Relaxed point defects in B11BeSi2MgLi (Cmc21)

Each is one defect in a periodic cell, named by the atoms that it adds and removes. Nearby atoms may have rearranged, and its site needn't be the most stable one. Unless it was free, the lattice is the bulk crystal's, which may come from another functional.

One interstitial Si atom (B66Be6Li6Mg6Si13, charge +3, atomic moments summing to 0.6 μB), loosely relaxed in r2SCAN:
97
Lattice="6.1393 0 -8.5306 -3.0696 -5.6627 -8.5306 -3.0696 5.6627 -8.5306" pbc="T T T"
Mg 0.422 -0.719 -22.627
B 1.413 1.946 -21.554
B 1.631 -1.988 -21.02
Be -0.054 1.004 -20.798
Si -0.019 -1.114 -20.23
B 0.961 2.378 -19.864
B 0.99 -3.276 -18.428
Mg 0.074 0.759 -18.388
B 2.075 2.389 -18.428
B 0.001 -1.766 -18.316
Si -3.074 -0.985 -18.076
B -3.099 1.108 -17.494
B -1.453 -1.951 -17.319
B 1.442 -1.951 -17.311
B 1.657 3.691 -17.282
B 1.641 1.969 -16.754
B 1.435 -3.682 -16.739
B -1.677 1.945 -16.745
Be -0.008 -0.995 -16.549
Be 3.14 4.625 -16.541
Si -0.015 1.116 -15.955
Si 3.072 -4.558 -15.94
B 0.023 -3.874 -15.724
Li -2.845 -0.829 -15.678
Li 2.764 -0.815 -15.689
B -3.135 1.682 -15.732
B 3.077 1.691 -15.749
B -0.98 -2.366 -15.618
B 0.986 -2.354 -15.619
B 2.142 3.261 -15.604
B -4.03 -2.417 -14.179
B -2.081 -2.378 -14.155
B -0.956 3.314 -14.172
B 1.01 3.296 -14.175
B 2.051 -2.38 -14.147
B 3.978 -2.415 -14.144
Mg -0.028 -0.782 -14.104
B -0.002 1.788 -14.061
B 3.023 -3.901 -14.015
Si -0.034 -4.688 -13.791
Si -3.096 0.988 -13.796
Si 3.044 0.996 -13.802
B -3.078 -1.122 -13.238
B 3.037 -1.122 -13.204
B 0.022 4.555 -13.227
B -1.467 1.99 -13.078
B -1.615 -3.686 -13.039
B 1.591 -3.676 -13.024
B 1.438 1.981 -13.05
B -1.64 -1.964 -12.486
B 1.602 -1.959 -12.463
B 4.47 -1.995 -12.451
B -1.433 3.718 -12.52
B 1.436 3.696 -12.496
Be -0.017 1.031 -12.308
Si -0.024 -1.076 -11.675
B -3.081 -1.719 -11.486
B 0 3.948 -11.483
Li 0.038 -4.832 -11.4
B -4.052 -3.283 -11.361
B -2.087 -3.272 -11.358
B 3.032 -1.747 -11.443
Li -3.032 0.863 -11.405
Li 2.999 0.864 -11.386
B -0.999 2.406 -11.395
B 0.976 2.395 -11.368
B 2.049 -3.278 -11.33
Mg -3.068 -4.882 -9.867
B -1.015 -3.281 -9.911
B 0.941 -3.293 -9.894
Mg -0.073 0.857 -9.893
B -2.101 2.383 -9.93
B 2.071 2.4 -9.908
B -0.058 -1.765 -9.787
B -3.066 3.896 -9.797
Si -3.092 -0.975 -9.552
Si 3.086 -0.971 -9.425
B -3.08 1.104 -8.985
B 3.074 1.152 -8.955
B -1.52 -1.99 -8.795
B 1.354 -1.991 -8.766
B -1.594 3.668 -8.797
B -1.652 1.945 -8.261
B -1.471 -3.699 -8.238
B 1.661 2.003 -8.229
Be -0.157 -1.037 -8.014
Si 0.054 1.134 -7.385
Si 1.799 -0.662 -7.227
B 0.846 -2.454 -7.065
B -1.063 -2.407 -7.073
Li 4.191 -0.404 -7.107
B -2.047 3.226 -7.102
Mg -0.772 -0.525 -5.524
B 0.016 1.776 -5.488
B -1.448 1.946 -4.512
Be 0.027 1.013 -3.746
Si 0.021 -1.107 -3.194

One interstitial Si atom (B66Be6Li6Mg6Si13, charge +1, atomic moments summing to 0.5 μB), loosely relaxed in r2SCAN:
97
Lattice="6.1393 0 -8.5306 -3.0696 -5.6627 -8.5306 -3.0696 5.6627 -8.5306" pbc="T T T"
Mg 0.341 -0.743 -22.63
B 1.419 1.948 -21.563
B 1.628 -1.973 -21.018
Be -0.043 1.02 -20.796
Si -0.018 -1.098 -20.222
B 0.968 2.392 -19.876
B 0.981 -3.271 -18.427
Mg 0.029 0.794 -18.385
B 2.07 2.4 -18.433
B -0.002 -1.755 -18.311
Si -3.079 -0.985 -18.078
B -3.096 1.098 -17.517
B -1.459 -1.956 -17.315
B 1.441 -1.941 -17.315
B 1.626 3.699 -17.299
B -1.673 1.938 -16.752
B 1.634 1.975 -16.758
B 1.428 -3.678 -16.741
Be -0.013 -0.993 -16.553
Be 3.106 4.635 -16.551
Si 3.058 -4.561 -15.942
Si -0.012 1.106 -15.95
B 3.078 1.716 -15.756
B 0.02 -3.869 -15.712
Li -2.859 -0.832 -15.682
Li 2.816 -0.823 -15.685
B -3.129 1.669 -15.747
B -0.986 -2.361 -15.626
B 0.987 -2.351 -15.625
B 2.124 3.271 -15.613
B -4.043 -2.398 -14.179
B -2.088 -2.374 -14.16
B 3.987 -2.422 -14.16
B -0.953 3.275 -14.155
B 1.013 3.282 -14.163
B 2.056 -2.382 -14.148
Mg -0.018 -0.794 -14.102
B 3.024 -3.902 -14.015
B 0.009 1.773 -14.045
Si -0.017 -4.667 -13.792
Si -3.092 0.984 -13.796
Si 3.062 0.994 -13.808
B -3.079 -1.116 -13.236
B 3.055 -1.123 -13.221
B 0.031 4.544 -13.213
B -1.625 -3.687 -13.05
B -1.463 1.976 -13.063
B 1.581 -3.677 -13.016
B 1.452 1.96 -13.037
B -1.641 -1.964 -12.49
B 4.483 -1.984 -12.472
B 1.619 -1.949 -12.471
B -1.426 3.706 -12.501
B 1.445 3.683 -12.488
Be -0.011 1.022 -12.289
Si -0.017 -1.087 -11.672
B -3.081 -1.713 -11.486
B 0.01 3.937 -11.48
Li 0.061 -4.812 -11.41
B -4.059 -3.276 -11.366
B -2.091 -3.272 -11.368
B 3.055 -1.71 -11.448
Li 2.993 0.825 -11.375
Li -3.034 0.881 -11.399
B -0.99 2.399 -11.376
B 0.986 2.378 -11.357
B 2.069 -3.256 -11.338
Mg -3.085 -4.875 -9.87
B -1.02 -3.303 -9.914
B 0.947 -3.285 -9.895
Mg -0.061 0.835 -9.86
B -2.1 2.401 -9.92
B 2.078 2.398 -9.899
B -0.053 -1.78 -9.778
B -3.082 3.909 -9.799
Si -3.083 -0.97 -9.55
Si 3.038 -0.975 -9.423
B -3.074 1.125 -8.982
B 3.069 1.148 -8.957
B -1.507 -2 -8.804
B 1.38 -1.98 -8.768
B -1.619 3.7 -8.802
B -1.638 1.98 -8.26
B -1.476 -3.718 -8.247
B 1.65 1.985 -8.219
Be -0.138 -1.038 -8.008
Si 0.006 1.105 -7.412
Li 4.138 -0.381 -7.183
B 0.846 -2.478 -7.073
B -1.066 -2.426 -7.091
B -2.064 3.254 -7.11
Si 1.818 -0.71 -6.999
Mg -0.634 -0.58 -5.572
B -0.004 1.786 -5.51
B -1.453 1.962 -4.517
Be 0.013 1.025 -3.761
Si 0.023 -1.101 -3.203

One interstitial Si atom (B66Be6Li6Mg6Si13, charge -1, atomic moments summing to 0.5 μB), loosely relaxed in r2SCAN:
97
Lattice="6.1393 0 -8.5306 -3.0696 -5.6627 -8.5306 -3.0696 5.6627 -8.5306" pbc="T T T"
Mg -0.082 -0.82 -22.673
B 1.616 -1.91 -20.996
Be 0.034 1.031 -20.806
Si -0.027 -1.079 -20.2
B 2.052 -3.239 -19.885
B 1.021 2.394 -19.882
B 0.992 -3.261 -18.426
Mg -0.054 0.817 -18.373
B 2.089 2.381 -18.427
B -0.001 -1.757 -18.296
Si -3.065 -0.983 -18.083
B -3.06 1.104 -17.525
B -1.449 -1.978 -17.302
B 1.459 -1.954 -17.316
B 1.616 3.682 -17.315
B 1.477 -3.679 -16.771
B -1.622 1.94 -16.756
B 1.646 1.94 -16.755
Be 3.056 4.64 -16.553
Be 0.003 -1.032 -16.534
Si 3.097 -4.589 -15.94
Si 0.013 1.054 -15.931
B 0.048 -3.959 -15.757
B 3.093 1.721 -15.755
Li -3.119 -0.839 -15.683
Li 2.499 -0.644 -15.71
B -3.053 1.702 -15.748
B -0.977 -2.401 -15.613
B 1.003 -2.393 -15.617
B 2.083 3.24 -15.625
B 2.108 -2.379 -14.167
B 4.056 -2.406 -14.171
B -4.111 -2.313 -14.158
B -0.974 3.18 -14.153
Si 0.756 -5.016 -14.129
B -2.097 -2.324 -14.145
Mg -0.123 -0.826 -14.088
B 1.002 3.174 -14.145
B 3.123 -3.876 -14.04
B 0.021 1.678 -14.001
Si -3.062 0.984 -13.795
Si 3.075 0.998 -13.803
B -3.076 -1.066 -13.214
B 3.094 -1.119 -13.231
B 0.035 4.409 -13.218
B 1.68 -3.651 -13.022
B -1.727 -3.622 -13.012
B -1.44 1.91 -13.019
B 1.459 1.893 -13.007
B -4.656 1.969 -13.035
B -1.636 -1.954 -12.457
B 1.649 -1.952 -12.488
B 4.527 -1.972 -12.476
B -1.412 3.614 -12.45
B 1.454 3.616 -12.461
Be 0.011 0.965 -12.239
Si 0.024 -1.106 -11.652
Li -0.023 -4.64 -11.631
B -3.092 -1.679 -11.458
B 3.087 -1.704 -11.475
B 0.019 3.886 -11.461
B 2.113 -3.26 -11.36
Li -3.016 0.859 -11.392
Li 3.068 0.883 -11.376
B -2.142 -3.24 -11.328
B -0.979 2.326 -11.337
B 1.018 2.329 -11.329
B -0.996 -3.286 -9.897
B 1.005 -3.28 -9.894
B -2.083 2.386 -9.89
B 2.093 2.375 -9.879
Mg -3.088 -4.877 -9.848
B 0.015 -1.778 -9.753
Mg -0.045 0.781 -9.815
B -3.077 3.896 -9.78
Si -3.029 -0.976 -9.51
Si 3.079 -0.972 -9.533
B -3.042 1.113 -8.966
B 3.104 1.121 -8.974
B -1.424 -1.972 -8.775
B 1.466 -1.972 -8.755
B -1.629 3.708 -8.79
B -1.424 -3.699 -8.23
B -1.613 1.994 -8.234
B 1.662 1.952 -8.205
Be 0.019 -1.028 -7.971
Si 0.006 1.103 -7.401
Li 3.06 -1.112 -7.158
B -0.954 -2.406 -7.095
B 1.013 -2.428 -7.06
B -2.094 3.291 -7.101
Mg -0.754 -0.558 -5.652
B -0.064 1.9 -5.529
Si 1.586 0.271 -5.304
B -1.483 2.02 -4.511
Be -0.053 1.048 -3.741
Si 0.065 -1.088 -3.196

One interstitial Si atom (B66Be6Li6Mg6Si13, charge -3, atomic moments summing to 0.5 μB), loosely relaxed in r2SCAN:
97
Lattice="6.1393 0 -8.5306 -3.0696 -5.6627 -8.5306 -3.0696 5.6627 -8.5306" pbc="T T T"
Mg -0.068 -0.811 -22.61
B 1.573 -1.978 -20.957
Be 0.021 0.989 -20.799
Si -0.039 -1.125 -20.162
B 1.028 2.343 -19.862
Mg 0.011 0.726 -18.367
B 2.078 2.374 -18.397
B 1.05 -3.317 -18.342
B -0.022 -1.733 -18.241
Si -3.107 -0.972 -18.093
B -3.089 1.118 -17.523
B -1.525 -1.926 -17.384
B 1.483 -1.934 -17.367
B 1.602 3.692 -17.305
B -1.65 1.967 -16.778
B 1.604 1.966 -16.735
B 1.428 -3.622 -16.591
Be 3.043 4.653 -16.529
Be -0.039 -1.015 -16.416
Si -0.053 1.084 -15.976
Si 3.077 -4.556 -15.93
B -3.066 1.715 -15.751
B -1.634 -1.968 -15.713
B 1.557 -1.968 -15.665
B 3.041 1.72 -15.719
Li -3.472 -0.785 -15.627
Li 3.466 -0.783 -15.65
B 2.055 3.28 -15.615
Si -0.077 -2.759 -15.011
B 2.35 -2.357 -14.22
B -2.343 -2.303 -14.244
B -1.004 3.255 -14.162
B -4.174 -2.401 -14.101
Mg 0.877 -0.42 -14.133
B 0.965 3.257 -14.14
B 3.159 -3.929 -14.012
B -0.031 1.775 -14.047
Si -0.003 -4.793 -13.86
Si -3.062 0.948 -13.798
Si 3.097 0.986 -13.759
B 3.173 -1.151 -13.167
B -3.154 -1.119 -13.203
B -0.023 4.491 -13.195
B -1.659 -3.689 -13.102
B 1.664 -3.726 -13.107
B -4.623 1.929 -12.996
B -1.469 1.948 -13.044
B 1.415 1.933 -13.035
B -1.698 -1.966 -12.542
B 1.693 -2.004 -12.518
B -1.462 3.663 -12.488
B 1.409 3.671 -12.464
B 4.567 -2.014 -12.427
Be -0.047 1.007 -12.276
Si -0.026 -1.131 -11.799
B 3.099 -1.776 -11.474
B -3.086 -1.691 -11.49
B -0.048 3.93 -11.481
Li -0.125 -4.793 -11.425
B -2.091 -3.263 -11.379
B 2.062 -3.315 -11.395
Li -3.024 0.871 -11.391
B -4.066 -3.263 -11.304
Li 3.201 0.955 -11.287
B -1.003 2.36 -11.332
B 0.947 2.385 -11.336
B -1.006 -3.266 -9.916
B 0.971 -3.287 -9.925
Mg 0.395 0.656 -9.861
B -2.093 2.37 -9.863
Mg -3.25 -4.847 -9.821
B -0.008 -1.772 -9.825
B 2.013 2.346 -9.847
B -3.073 3.882 -9.747
Si -3.071 -0.966 -9.559
Si 3.072 -0.989 -9.598
B 3.045 1.063 -9.066
B -3.079 1.111 -8.942
B -1.453 -1.956 -8.798
B 1.448 -1.968 -8.816
B -1.639 3.697 -8.754
B -1.438 -3.692 -8.226
B -1.665 1.963 -8.187
B 1.591 2.034 -8.113
Be -0.003 -1.012 -8.029
Si -0.037 1.108 -7.42
B 3.055 1.167 -7.341
Li 3.065 -1.062 -7.196
B -0.937 -2.39 -7.095
B 0.984 -2.389 -7.121
B -2.149 3.264 -7.061
B -1.972 -2.411 -5.577
Mg 0.106 -0.773 -5.579
B -0.075 1.752 -5.486
B -1.489 1.965 -4.441
Be -0.021 1.024 -3.725
Si 0.014 -1.095 -3.121

One interstitial B atom (B67Be6Li6Mg6Si12, charge +1), loosely relaxed in r2SCAN:
97
Lattice="6.1393 0 -8.5306 -3.0696 -5.6627 -8.5306 -3.0696 5.6627 -8.5306" pbc="T T T"
Mg -0.065 -0.843 -22.634
B 1.567 -1.978 -20.993
Be 0.04 0.998 -20.817
Si -0.029 -1.104 -20.185
B 1.007 2.385 -19.905
B 1.012 -3.303 -18.44
Mg 0.001 0.798 -18.385
B 2.077 2.386 -18.449
B -0.003 -1.779 -18.284
Si -3.12 -0.937 -18.152
B -3.063 1.126 -17.557
B -1.53 -1.835 -17.41
B 1.463 -1.981 -17.308
B 1.612 3.694 -17.337
B 1.568 -3.786 -16.853
B -1.626 1.938 -16.793
B 1.629 1.947 -16.782
Be 3.065 4.626 -16.567
Be -0.012 -1.116 -16.439
Si 3.161 -4.616 -15.976
Si -0.002 1.062 -15.95
B 0.246 -4.173 -15.808
B -3.049 1.709 -15.773
B 3.068 1.704 -15.771
B 1.219 -2.501 -15.651
B -1.686 -1.983 -15.749
Li 3.427 -0.818 -15.702
Li -3.533 -0.726 -15.69
B 2.076 3.262 -15.655
B -0.439 -2.791 -15.317
B 2.212 -2.455 -14.199
B 4.1 -2.416 -14.174
B -2.35 -2.267 -14.208
B -0.999 3.263 -14.199
B 0.984 3.27 -14.174
B -4.177 -2.385 -14.136
Mg 0.696 -0.568 -14.125
B -0.009 1.781 -14.058
B 3.14 -3.95 -14.049
Si 0.032 -4.703 -13.834
Si -3.07 0.977 -13.816
Si 3.069 0.982 -13.824
B 3.094 -1.147 -13.26
B -0.026 4.525 -13.255
B -1.644 -3.613 -13.16
B -3.18 -1.076 -13.203
B 1.663 -3.738 -13.073
B -1.46 1.957 -13.075
B 1.436 1.954 -13.055
B -4.645 1.959 -13.042
B -1.699 -1.92 -12.556
B 1.651 -2.015 -12.527
B 4.523 -1.971 -12.504
B -1.46 3.68 -12.533
B 1.415 3.699 -12.491
Be -0.023 1.022 -12.301
Si -0.035 -1.109 -11.781
B -3.106 -1.708 -11.494
B 3.075 -1.731 -11.511
B -0.042 3.96 -11.523
Li 0.027 -4.76 -11.429
B -4.065 -3.281 -11.371
B 2.105 -3.294 -11.392
B -2.08 -3.238 -11.416
Li -3.084 0.868 -11.427
Li 3.067 0.868 -11.41
B -0.999 2.389 -11.385
B 0.969 2.394 -11.355
B -0.977 -3.251 -9.95
Mg -2.976 -4.85 -9.883
B 1.003 -3.28 -9.935
Mg -0.054 0.774 -9.89
B -2.089 2.385 -9.917
B 2.091 2.397 -9.874
B 0.016 -1.761 -9.833
B -3.073 3.89 -9.796
Si -3.082 -0.977 -9.551
Si 3.071 -0.99 -9.58
B -3.062 1.112 -8.991
B 3.082 1.09 -9.009
B -1.436 -1.954 -8.819
B 1.467 -1.977 -8.819
B -1.626 3.695 -8.801
B -1.398 -3.695 -8.265
B -1.621 1.971 -8.245
B 1.717 1.996 -8.117
Be 0.029 -1.017 -8.048
Si 0.024 1.095 -7.416
Li 3.102 -0.965 -7.178
B -0.947 -2.398 -7.131
B 1.005 -2.407 -7.136
B -2.131 3.256 -7.103
Mg 0.047 -0.831 -5.603
B -0.069 1.798 -5.527
B -1.487 1.957 -4.498
Be 0.019 1.028 -3.791
Si 0.006 -1.09 -3.174

One interstitial B atom (B67Be6Li6Mg6Si12, charge -1), loosely relaxed in r2SCAN:
97
Lattice="6.1393 0 -8.5306 -3.0696 -5.6627 -8.5306 -3.0696 5.6627 -8.5306" pbc="T T T"
Mg -0.121 -0.837 -22.67
B 1.637 -1.919 -21.026
Be -0.025 1.008 -20.828
Si -0.001 -1.096 -20.229
B 0.991 2.372 -19.899
B 1.02 -3.288 -18.446
Mg 0.016 0.807 -18.39
B 2.087 2.351 -18.431
B 0.028 -1.773 -18.334
Si -3.064 -0.999 -18.093
B -3.063 1.091 -17.543
B -1.432 -1.972 -17.346
B 1.474 -1.955 -17.343
B 1.629 3.653 -17.319
B 1.47 -3.67 -16.773
B -1.629 1.937 -16.777
B 1.652 1.931 -16.761
Be 0.02 -1.018 -16.577
Be 3.057 4.623 -16.574
Si 3.067 -4.599 -15.977
Si 0.008 1.07 -15.955
B 0.054 -3.916 -15.771
B -3.075 1.688 -15.772
B -0.974 -2.359 -15.658
B 1.018 -2.368 -15.653
Li -2.913 -0.792 -15.703
Li 3.198 -0.839 -15.675
B 3.099 1.703 -15.747
B 2.093 3.244 -15.644
B 2.086 -2.384 -14.177
B 4.014 -2.42 -14.177
B -4.081 -2.298 -14.193
B -2.068 -2.223 -14.195
B -0.957 3.244 -14.176
B 0.995 3.254 -14.184
B 3.045 -3.918 -14.052
Mg 0.007 -0.817 -14.128
B 0.015 1.744 -14.042
Si -0.036 -4.726 -13.887
Si -3.071 0.989 -13.807
Si 3.096 0.989 -13.804
B 3.085 -1.117 -13.232
B -3.044 -1.032 -13.246
B 0.039 4.512 -13.243
B 1.591 -3.686 -13.05
B -1.646 -3.606 -13.112
B -4.699 1.948 -13.058
B -1.439 1.95 -13.048
B 1.469 1.931 -13.049
B 1.643 -1.961 -12.501
B 4.498 -1.985 -12.477
B -1.629 -1.933 -12.49
B -1.416 3.669 -12.475
B 1.45 3.657 -12.499
Be 0.019 0.999 -12.28
Si 0.018 -1.094 -11.683
B -3.07 -1.667 -11.506
B 3.069 -1.724 -11.469
B 0.022 3.926 -11.495
Li 0.151 -4.821 -11.445
B -4.013 -3.254 -11.405
B -2.108 -3.254 -11.396
B 2.088 -3.276 -11.374
Li 3.164 0.832 -11.387
Li -2.979 0.868 -11.413
B -0.961 2.365 -11.366
B 1.018 2.358 -11.371
Mg -3.102 -4.848 -9.905
B -0.998 -3.3 -9.944
B 0.994 -3.287 -9.915
B -2.052 2.356 -9.883
B 2.103 2.38 -9.917
B -0.003 -1.787 -9.791
Mg 0.026 0.83 -9.816
B -3.06 3.838 -9.778
Si -3.055 -0.983 -9.552
Si 3.105 -0.996 -9.499
B -3.037 1.091 -8.968
B 3.111 1.115 -8.98
B -1.454 -1.997 -8.823
B 1.45 -1.976 -8.79
B -1.613 3.684 -8.782
B -1.438 -3.741 -8.266
B -1.593 1.957 -8.205
B 1.668 1.964 -8.24
Be -0.035 -1.056 -8.024
Si 0.073 1.031 -7.37
B -1.026 -2.438 -7.153
B 1.007 -2.452 -7.133
Li 2.246 -0.522 -7.108
B -2.085 3.28 -7.113
B -0.024 1.978 -5.561
Mg -0.047 -1.235 -5.512
B 0.972 0.635 -5.538
B -1.466 2.056 -4.531
Be -0.014 0.95 -3.874
Si 0.02 -1.11 -3.104

One interstitial B atom (B67Be6Li6Mg6Si12, charge -3), loosely relaxed in r2SCAN:
97
Lattice="6.1393 0 -8.5306 -3.0696 -5.6627 -8.5306 -3.0696 5.6627 -8.5306" pbc="T T T"
Mg -0.05 -0.812 -22.642
B 1.599 -1.972 -20.994
Be 0.005 1.003 -20.835
Si -0.025 -1.123 -20.207
B 1.008 2.359 -19.894
B 1.081 -3.333 -18.384
Mg -0.027 0.752 -18.399
B 2.079 2.377 -18.427
B -0.008 -1.741 -18.289
Si -3.093 -0.966 -18.108
B -3.077 1.121 -17.538
B -1.503 -1.944 -17.389
B 1.501 -1.93 -17.398
B 1.614 3.694 -17.331
B -1.628 1.963 -16.787
B 1.626 1.962 -16.762
B 1.434 -3.626 -16.64
Be 3.056 4.654 -16.555
Be 0.001 -1.015 -16.527
Si 3.074 -4.549 -15.955
Si -0.006 1.059 -15.984
B -3.061 1.723 -15.773
B -1.451 -2.063 -15.667
B 1.461 -2.05 -15.675
Li -3.298 -0.827 -15.66
Li 3.29 -0.805 -15.665
B 3.06 1.718 -15.74
B 2.071 3.279 -15.645
B 0.025 -2.841 -15.513
B -2.275 -2.317 -14.231
B 2.281 -2.321 -14.222
Mg -0.031 -0.875 -14.224
B -0.993 3.26 -14.192
B 0.972 3.262 -14.176
B -4.132 -2.391 -14.137
B -0.009 1.757 -14.066
B 3.136 -3.905 -14.043
Si -0.007 -4.704 -13.924
Si -3.068 0.968 -13.823
Si 3.068 0.975 -13.779
B -3.134 -1.109 -13.222
B 3.15 -1.119 -13.202
B -0.013 4.529 -13.245
B -1.647 -3.678 -13.121
B 1.647 -3.689 -13.136
B -1.455 1.955 -13.072
B 1.433 1.954 -13.057
B -4.646 1.94 -13.029
B -1.665 -1.962 -12.554
B 1.676 -1.965 -12.551
B 4.55 -1.992 -12.469
B -1.451 3.687 -12.521
B 1.416 3.687 -12.505
Be -0.015 1.015 -12.312
Si 0.01 -1.096 -11.746
Li -0.056 -4.772 -11.479
B 3.088 -1.755 -11.504
B -3.066 -1.687 -11.517
B -0.031 3.951 -11.517
B -2.076 -3.263 -11.4
B 2.071 -3.291 -11.422
Li -3.057 0.883 -11.419
B -0.992 2.379 -11.377
B 0.952 2.404 -11.371
B -4.04 -3.262 -11.339
Li 3.123 0.954 -11.34
Mg -3.255 -4.862 -9.852
B -0.998 -3.265 -9.932
B 0.983 -3.281 -9.936
Mg 0.193 0.775 -9.869
B 1.985 2.339 -9.874
B -2.078 2.379 -9.894
B 0.003 -1.771 -9.821
B -3.064 3.881 -9.779
Si -3.053 -0.957 -9.584
Si 3.075 -0.989 -9.62
B 3.062 1.046 -9.124
B -3.065 1.117 -8.973
B -1.443 -1.95 -8.812
B 1.462 -1.969 -8.823
B -1.626 3.703 -8.78
B -1.435 -3.69 -8.247
B -1.645 1.963 -8.213
B 1.604 2.013 -8.16
Be 0.014 -1.007 -8.048
Si -0.009 1.11 -7.432
B 3.041 1.215 -7.399
Li 3.073 -1.009 -7.21
B -0.947 -2.382 -7.121
B 0.996 -2.389 -7.138
B -2.119 3.268 -7.093
B -2.003 -2.392 -5.611
Mg 0.067 -0.788 -5.602
B -0.055 1.756 -5.505
B -1.48 1.962 -4.487
Be -0.002 1.028 -3.758
Si 0.012 -1.092 -3.152

One interstitial B atom (B67Be6Li6Mg6Si12, charge -2, atomic moments summing to 0.5 μB), loosely relaxed in r2SCAN:
97
Lattice="6.1393 0 -8.5306 -3.0696 -5.6627 -8.5306 -3.0696 5.6627 -8.5306" pbc="T T T"
Mg -0.06 -0.806 -22.649
B 1.593 -1.966 -21
Be 0.001 1.012 -20.839
Si -0.024 -1.107 -20.21
B 1.006 2.368 -19.901
B 1.028 -3.309 -18.397
Mg -0.024 0.773 -18.403
B 2.078 2.382 -18.433
B -0.009 -1.747 -18.295
Si -3.088 -0.963 -18.107
B -3.078 1.125 -17.537
B -1.497 -1.932 -17.358
B 1.5 -1.913 -17.374
B 1.615 3.697 -17.334
B -1.63 1.963 -16.787
B 1.628 1.964 -16.766
B 1.414 -3.676 -16.673
Be 3.056 4.655 -16.557
Be 0 -1.009 -16.543
Si 3.07 -4.554 -15.961
Si -0.006 1.071 -15.983
B -3.063 1.72 -15.773
B -1.43 -2.1 -15.662
B 1.449 -2.089 -15.685
Li -3.293 -0.828 -15.665
Li 3.292 -0.813 -15.676
B 3.061 1.718 -15.746
B 2.074 3.28 -15.647
B 0.028 -2.892 -15.489
B -2.268 -2.317 -14.217
B 2.269 -2.315 -14.216
Mg -0.018 -0.872 -14.202
B -0.992 3.258 -14.185
B 0.976 3.261 -14.173
B 3.125 -3.894 -14.051
B -4.134 -2.384 -14.141
B -0.006 1.755 -14.063
Si -0.012 -4.718 -13.904
Si -3.073 0.975 -13.819
Si 3.071 0.978 -13.791
B -3.141 -1.103 -13.226
B 3.147 -1.109 -13.208
B -0.006 4.523 -13.235
B -1.649 -3.678 -13.116
B 1.64 -3.684 -13.134
B -1.453 1.954 -13.067
B 1.44 1.952 -13.058
B -4.653 1.949 -13.037
B 1.669 -1.96 -12.551
B -1.668 -1.958 -12.55
B 4.547 -1.984 -12.474
B -1.443 3.686 -12.513
B 1.424 3.684 -12.505
Be -0.007 1.013 -12.307
Si 0.005 -1.095 -11.745
Li -0.059 -4.777 -11.467
B -3.074 -1.688 -11.515
B 3.084 -1.745 -11.508
B -0.018 3.944 -11.507
B -2.08 -3.259 -11.4
B 2.068 -3.284 -11.422
Li -3.047 0.893 -11.422
Li 3.13 0.924 -11.367
B -0.986 2.38 -11.374
B 0.977 2.396 -11.371
B -4.058 -3.259 -11.35
Mg -3.186 -4.837 -9.858
B -0.997 -3.261 -9.932
B 0.981 -3.278 -9.937
Mg 0.12 0.797 -9.867
B -2.078 2.385 -9.896
B 2.038 2.359 -9.884
B 0.003 -1.767 -9.819
B -3.064 3.889 -9.781
Si -3.05 -0.951 -9.588
Si 3.075 -0.996 -9.612
B 3.069 1.039 -9.068
B -3.064 1.124 -8.979
B 1.459 -1.967 -8.822
B -1.445 -1.948 -8.813
B -1.626 3.707 -8.782
B -1.437 -3.686 -8.249
B -1.644 1.968 -8.219
B 1.62 1.963 -8.19
Be 0.013 -1.009 -8.045
Si -0.01 1.105 -7.433
B 3.036 1.176 -7.369
Li 3.075 -1.043 -7.204
B -0.951 -2.382 -7.12
B 0.994 -2.39 -7.134
B -2.119 3.271 -7.095
B -2.009 -2.383 -5.616
Mg 0.071 -0.793 -5.602
B -0.054 1.766 -5.513
B -1.482 1.969 -4.494
Be -0.007 1.031 -3.76
Si 0.015 -1.09 -3.156
